Relaxed structures: Cmcm Pd3S(001) on Fm-3m YB12(110)

2 cells of Pd3S(001) on 1 of YB12(110), with [010] along [1-10]; the film is strained by +1.6% and −1.2% in the plane and −0.8% along its normal. The learned potential PET-MAD placed the film on the substrate, for up to three pairs of terminations. DFT then relaxed up to 6 Å on each side of the interface, with the rest of the substrate held and the rest of the film rigid, and the same atoms of each slab alone.

The interface (48 B, 24 Pd, 8 S and 4 Y atoms), relaxed in r2SCAN+rVV10:
84
Lattice="5.2946 0 0 0 7.4878 0 0 0 34.56" pbc="T T F"
Y 0.011 0.001 6.639
B 1.748 3.746 6.825
B 3.564 3.742 6.828
B 2.621 0.003 7.342
B 0.855 2.404 7.323
B 4.444 2.389 7.312
B 0.852 5.086 7.324
B 4.444 5.099 7.316
B 1.742 1.212 8.198
B 3.562 1.179 8.185
B 5.28 3.744 8.2
B 1.742 6.278 8.195
B 3.562 6.311 8.184
B 0.865 0.001 9.205
B 4.447 0.001 9.211
Y 2.648 3.743 9.218
B 5.29 3.745 9.946
B 1.763 1.298 10.006
B 3.533 1.297 10.001
B 1.765 6.189 10.003
B 3.534 6.193 10
B 2.646 0.001 10.872
B 0.889 2.492 10.851
B 4.404 2.489 10.851
B 0.89 4.999 10.851
B 4.404 5 10.851
Y 5.281 0 11.766
B 1.787 3.745 11.804
B 3.523 3.744 11.802
B 2.645 0.001 12.604
B 4.431 2.449 12.629
B 4.431 5.04 12.629
B 0.909 2.448 12.657
B 0.909 5.042 12.656
B 3.55 1.235 13.467
B 0.034 3.745 13.508
B 3.549 6.253 13.468
B 1.752 1.229 13.562
B 1.751 6.261 13.561
Y 2.591 3.745 14.354
B 0.797 0 14.527
B 4.362 0.001 14.584
B 3.5 1.441 15.204
B 0.095 3.745 15.213
B 3.501 6.049 15.204
B 1.743 1.263 15.396
B 1.744 6.225 15.395
B 2.999 0.001 16.028
B 4.283 2.761 16.085
B 4.284 4.728 16.086
B 0.809 2.46 16.182
B 0.811 5.029 16.182
Pd 0.74 7.486 16.84
Pd 2.526 3.744 17.265
S 3.578 0 17.867
Pd 4.726 2.086 18.147
Pd 4.722 5.402 18.149
S 0.903 3.745 18.837
Pd 2.061 1.406 18.94
Pd 2.057 6.083 18.938
Pd 5.219 0.002 20.007
Pd 2.775 3.746 20.179
S 1.601 0.003 21.579
Pd 3.457 1.441 21.607
Pd 0.811 2.244 21.618
Pd 0.812 5.249 21.619
Pd 3.456 6.051 21.605
S 4.37 3.747 21.75
Pd 5.258 0.001 23.195
Pd 2.611 3.745 23.195
S 0.929 3.737 24.737
S 3.577 7.481 24.737
Pd 1.796 1.456 24.773
Pd 4.441 2.283 24.773
Pd 4.444 5.2 24.773
Pd 1.794 6.027 24.773
Pd 2.559 3.742 26.331
Pd 5.206 7.486 26.331
Pd 3.262 1.443 27.708
Pd 0.612 2.295 27.698
Pd 0.615 5.187 27.708
Pd 3.26 6.039 27.698
S 4.136 3.74 28.01
S 1.489 7.484 28.01

The slab of Fm-3m YB12(110) alone (48 B and 4 Y atoms), relaxed in r2SCAN+rVV10:
52
Lattice="5.2946 0 0 0 7.4878 0 0 0 23.04" pbc="T T F"
Y 0.011 0.001 6.811
B 1.748 3.746 6.997
B 3.564 3.742 6.999
B 2.621 0.003 7.514
B 0.855 2.404 7.495
B 4.444 2.389 7.484
B 0.852 5.086 7.496
B 4.444 5.099 7.488
B 1.742 1.212 8.37
B 3.562 1.179 8.357
B 5.28 3.744 8.371
B 1.742 6.278 8.367
B 3.562 6.311 8.356
B 0.865 0.001 9.377
B 4.447 0.001 9.383
Y 2.648 3.743 9.389
B 5.29 3.745 10.118
B 1.763 1.298 10.177
B 3.533 1.297 10.172
B 1.765 6.189 10.174
B 3.534 6.193 10.172
B 2.646 0.001 11.044
B 0.889 2.492 11.023
B 4.404 2.489 11.023
B 0.89 4.999 11.023
B 4.404 5 11.023
Y 0.029 0.001 11.931
B 1.805 3.745 12.002
B 3.57 3.745 12.066
B 2.533 0.001 12.807
B 4.415 2.347 12.784
B 0.888 2.495 12.833
B 0.888 4.995 12.833
B 4.415 5.142 12.784
B 5.065 3.745 13.577
B 3.59 1.118 13.684
B 1.783 1.305 13.729
B 1.782 6.185 13.729
B 3.59 6.372 13.685
Y 2.644 3.745 14.588
B 4.51 0.001 14.737
B 0.92 0.001 14.868
B 5.004 3.745 15.275
B 1.724 1.499 15.538
B 1.724 5.99 15.538
B 3.545 1.16 15.62
B 3.544 6.329 15.621
B 2.259 0.001 16.002
B 4.625 2.313 16.119
B 4.626 5.178 16.119
B 0.876 2.865 16.255
B 0.876 4.625 16.255

The strained slab of Cmcm Pd3S(001) alone (24 Pd and 8 S atoms), relaxed in r2SCAN+rVV10:
32
Lattice="5.2946 0 0 0 7.4878 0 0 0 24" pbc="T T F"
Pd 0.338 1.055 6.662
Pd 2.926 2.63 6.665
S 1.108 3.905 7.268
S 3.745 7.371 7.262
Pd 4.387 5.149 7.469
Pd 1.742 6.114 7.47
Pd 4.986 2.699 8.627
Pd 2.332 1.046 8.679
Pd 2.481 3.9 9.174
Pd 5.106 7.353 9.18
S 4.235 3.755 10.761
S 1.585 7.483 10.768
Pd 0.733 5.207 10.87
Pd 3.381 6.036 10.886
Pd 3.535 1.497 11.039
Pd 0.886 2.265 11.011
Pd 5.294 0.003 12.442
Pd 2.647 3.747 12.442
Pd 1.832 1.458 14.021
Pd 4.477 2.285 14.021
S 0.965 3.739 13.985
Pd 4.48 5.202 14.021
Pd 1.83 6.029 14.021
S 3.613 7.483 13.985
Pd 5.242 0 15.58
Pd 2.595 3.744 15.58
Pd 0.648 2.297 16.946
Pd 3.296 6.041 16.946
Pd 3.298 1.446 16.957
Pd 0.65 5.189 16.957
S 4.172 3.743 17.258
S 1.525 7.486 17.258

The interface (48 B, 24 Pd, 8 S and 4 Y atoms), relaxed in r2SCAN+rVV10:
84
Lattice="5.2946 0 0 0 7.4878 0 0 0 35.84" pbc="T T F"
B 0.913 2.872 7.074
B 0.915 4.621 7.073
B 2.208 7.486 7.234
B 4.685 2.211 7.254
B 4.687 5.285 7.251
B 3.589 1.028 7.683
B 3.591 6.464 7.677
B 1.74 1.477 7.787
B 1.747 6.007 7.797
B 5.033 3.748 7.981
B 0.968 7.487 8.583
B 4.539 7.487 8.724
Y 2.646 3.742 8.805
B 3.567 1.215 9.621
B 1.786 1.331 9.608
B 1.784 6.156 9.611
B 3.561 6.272 9.617
B 5.151 3.746 9.707
B 2.577 0.001 10.483
B 4.399 2.414 10.523
B 0.889 2.504 10.484
B 0.887 4.986 10.487
B 4.396 5.075 10.521
Y 0 0 11.374
B 1.789 3.744 11.374
B 3.506 3.744 11.374
B 2.603 7.479 12.227
B 0.875 2.436 12.251
B 4.373 2.42 12.28
B 0.89 5.044 12.273
B 4.378 5.073 12.277
B 1.712 1.209 13.118
B 3.546 1.179 13.136
B 5.261 3.743 13.072
B 1.722 6.266 13.182
B 3.555 6.307 13.168
Y 2.645 3.75 14.015
B 0.883 0.004 14.271
B 4.421 0.007 14.257
B 5.283 3.764 14.726
B 1.772 1.424 14.898
B 3.527 1.382 14.942
B 1.762 6.114 15.021
B 3.519 6.147 15.011
B 2.588 0.061 15.749
B 0.912 2.719 15.739
B 4.391 2.663 15.756
B 0.903 4.761 15.824
B 4.394 4.827 15.75
Y 5.253 0.19 16.776
B 3.487 3.529 16.962
B 1.807 3.618 17.008
Pd 2.608 1.097 17.657
Pd 5.113 4.871 17.782
Pd 1.693 3.439 19.213
Pd 4.305 2.643 19.29
Pd 1.673 6.433 19.273
S 0.83 1.187 19.377
S 3.484 4.981 19.466
Pd 4.308 7.207 19.503
Pd 2.531 1.224 20.945
Pd 5.248 4.889 20.928
S 4.23 1.196 22.489
Pd 0.747 2.669 22.533
Pd 3.4 3.462 22.486
S 1.606 4.936 22.502
Pd 3.406 6.41 22.474
Pd 0.748 7.195 22.483
Pd 2.564 1.185 24.05
Pd 5.211 4.929 24.05
S 0.882 1.177 25.592
Pd 4.397 2.64 25.628
Pd 1.747 3.467 25.628
S 3.53 4.921 25.592
Pd 1.749 6.384 25.628
Pd 4.394 7.211 25.628
Pd 2.512 1.182 27.186
Pd 5.159 4.926 27.186
Pd 0.567 2.628 28.564
Pd 3.213 3.479 28.553
Pd 3.215 6.371 28.564
Pd 0.565 7.223 28.553
S 4.089 1.181 28.865
S 1.442 4.925 28.865

The slab of Fm-3m YB12(110) alone (48 B and 4 Y atoms), relaxed in r2SCAN+rVV10:
52
Lattice="5.2946 0 0 0 7.4878 0 0 0 23.04" pbc="T T F"
B 0.913 2.872 6.8
B 0.915 4.621 6.799
B 4.685 2.211 6.98
B 4.687 5.285 6.977
B 2.208 7.486 6.96
B 3.589 1.028 7.409
B 3.591 6.464 7.403
B 1.74 1.477 7.513
B 1.747 6.007 7.523
B 5.033 3.748 7.707
B 0.968 7.487 8.309
B 4.539 7.487 8.45
Y 2.646 3.742 8.531
B 3.567 1.215 9.347
B 1.786 1.331 9.334
B 1.784 6.156 9.337
B 3.561 6.272 9.343
B 5.151 3.746 9.433
B 2.577 0.001 10.209
B 4.399 2.414 10.249
B 0.889 2.504 10.21
B 0.887 4.986 10.213
B 4.396 5.075 10.247
Y 0 0 11.101
B 1.789 3.744 11.101
B 3.506 3.744 11.101
B 2.574 0.001 11.968
B 4.364 2.448 12.027
B 0.859 2.518 12.019
B 0.861 4.969 12.021
B 4.365 5.042 12.024
B 3.533 1.241 12.908
B 1.751 1.308 12.862
B 5.17 3.745 12.922
B 1.752 6.18 12.863
B 3.535 6.249 12.906
B 4.52 0 13.729
Y 2.636 3.745 13.65
B 0.944 0 13.813
B 1.816 1.364 14.63
B 1.815 6.125 14.632
B 5.04 3.745 14.672
B 3.611 1.05 14.786
B 3.611 6.439 14.786
B 2.408 0.001 15.523
B 0.913 2.62 15.497
B 0.912 4.869 15.5
B 4.533 2.335 15.601
B 4.533 5.154 15.602
B 2.046 3.745 16.148
B 3.687 3.744 16.058
Y 0.086 0 16.36

The interface (48 B, 24 Pd, 8 S and 4 Y atoms), relaxed in r2SCAN+rVV10:
84
Lattice="5.2946 0 0 0 7.4878 0 0 0 35.84" pbc="T T F"
Y 0.011 0.001 6.877
B 1.748 3.746 7.062
B 3.564 3.742 7.065
B 4.444 2.389 7.55
B 2.621 0.003 7.58
B 0.855 2.404 7.56
B 0.852 5.086 7.562
B 4.444 5.099 7.553
B 1.742 1.212 8.435
B 3.562 1.179 8.423
B 5.28 3.744 8.437
B 1.742 6.278 8.433
B 3.562 6.311 8.422
B 0.865 0.001 9.443
B 4.447 0.001 9.448
Y 2.648 3.743 9.455
B 1.763 1.298 10.243
B 3.533 1.297 10.238
B 5.29 3.745 10.184
B 1.765 6.189 10.24
B 3.534 6.193 10.238
B 2.646 0.001 11.11
B 0.889 2.492 11.089
B 4.404 2.489 11.089
B 0.89 4.999 11.088
B 4.404 5 11.089
Y 0.002 0.002 12.004
B 1.776 3.744 12.033
B 3.501 3.748 12.033
B 2.631 0.007 12.832
B 0.87 2.458 12.865
B 4.382 2.452 12.897
B 0.855 5.032 12.86
B 4.373 5.04 12.904
B 1.754 1.256 13.715
B 5.261 3.735 13.746
B 1.737 6.247 13.687
B 3.535 1.232 13.798
B 3.521 6.27 13.801
Y 2.672 3.729 14.565
B 4.498 0.03 14.72
B 0.926 0.012 14.829
B 1.804 6.026 15.397
B 1.789 1.451 15.464
B 5.142 3.736 15.469
B 3.566 1.093 15.733
B 3.563 6.442 15.684
B 4.645 5.241 16.201
B 0.986 2.774 16.342
B 1.028 4.697 16.302
B 2.105 7.46 16.273
B 4.456 2.445 16.456
S 1.306 7.234 18.02
S 3.732 3.347 18.119
Pd 4.629 1.097 18.187
Pd 4.602 5.677 18.201
Pd 1.793 2.145 18.314
Pd 1.907 4.901 18.273
Pd 2.795 7.248 19.747
Pd 5.284 3.476 19.797
Pd 0.855 1.221 21.317
Pd 3.49 2.022 21.335
S 1.692 3.509 21.338
Pd 3.507 4.976 21.304
Pd 0.87 5.778 21.309
S 4.377 7.239 21.359
Pd 0.021 3.504 22.891
Pd 2.669 7.247 22.891
Pd 1.86 2.038 24.448
S 3.637 3.499 24.445
Pd 4.507 5.782 24.448
S 0.99 7.243 24.445
Pd 4.508 1.22 24.451
Pd 1.861 4.964 24.451
Pd 0.014 3.501 26.009
Pd 2.661 7.245 26.009
Pd 0.752 1.219 27.511
Pd 3.398 2.04 27.5
Pd 3.4 4.963 27.511
Pd 0.751 5.784 27.5
S 1.651 3.501 27.662
S 4.298 7.245 27.662
Pd 5.187 3.502 29.019
Pd 2.54 7.246 29.019

The strained slab of Cmcm Pd3S(001) alone (24 Pd and 8 S atoms), relaxed in r2SCAN+rVV10:
32
Lattice="5.2946 0 0 0 7.4878 0 0 0 24" pbc="T T F"
S 3.747 3.534 6.472
S 1.1 7.278 6.472
Pd 4.636 1.239 6.887
Pd 1.988 2.086 6.887
Pd 1.988 4.983 6.887
Pd 4.635 5.83 6.887
Pd 5.293 3.535 8.207
Pd 2.646 7.279 8.207
Pd 0.777 1.253 9.724
Pd 3.424 2.074 9.723
Pd 3.425 4.996 9.724
Pd 0.777 5.818 9.723
S 1.612 3.536 9.819
S 4.259 7.279 9.819
Pd 5.207 3.535 11.341
Pd 2.56 7.279 11.341
Pd 4.4 1.252 12.9
Pd 1.751 2.069 12.897
S 3.528 3.53 12.895
Pd 1.752 4.996 12.9
Pd 4.398 5.813 12.897
S 0.881 7.274 12.895
Pd 5.2 3.533 14.458
Pd 2.552 7.277 14.458
Pd 3.29 2.071 15.949
Pd 0.642 5.815 15.949
Pd 0.644 1.251 15.96
Pd 3.291 4.995 15.96
S 1.542 3.533 16.111
S 4.19 7.276 16.111
Pd 5.079 3.534 17.468
Pd 2.431 7.277 17.468
